Relaxed crystal structures

CCl2F2 (Fdd2), relaxed in r2SCAN+rVV10:
{"group": "Fdd2", "cell": {"a": 10.112, "b": 14.716, "c": 5.047}, "sites": [["C", "8a", 0, 0, 0], ["Cl", "16b", 0.1151, 0.215, 0.4459], ["F", "16b", 0.0379, 0.0684, 0.8438]]}

C2Te2F6 (P21/c), relaxed in r2SCAN+rVV10:
{"group": "P2_1/c", "cell": {"a": 6.881, "b": 10.927, "c": 9.752, "beta": 101.46}, "sites": [["C", "4e", 0.0728, 0.212, 0.0501], ["C", "4e", 0.3092, 0.5387, 0.2772], ["Te", "4e", 0.24, 0.1433, 0.464], ["Te", "4e", 0.4968, 0.1003, 0.7035], ["F", "4e", 0.0159, 0.7464, 0.8475], ["F", "4e", 0.0704, 0.6692, 0.5526], ["F", "4e", 0.1398, 0.0088, 0.8013], ["F", "4e", 0.1859, 0.1165, 0.1033], ["F", "4e", 0.2605, 0.6295, 0.1841], ["F", "4e", 0.4058, 0.5888, 0.3973]]}

Ho2CF2 (P-3m1), relaxed in r2SCAN+rVV10:
{"group": "P-3m1", "cell": {"a": 3.623, "c": 6.214}, "sites": [["Ho", "2d", "1/3", "2/3", 0.2153], ["C", "1a", 0, 0, 0], ["F", "2d", "1/3", "2/3", 0.6116]]}
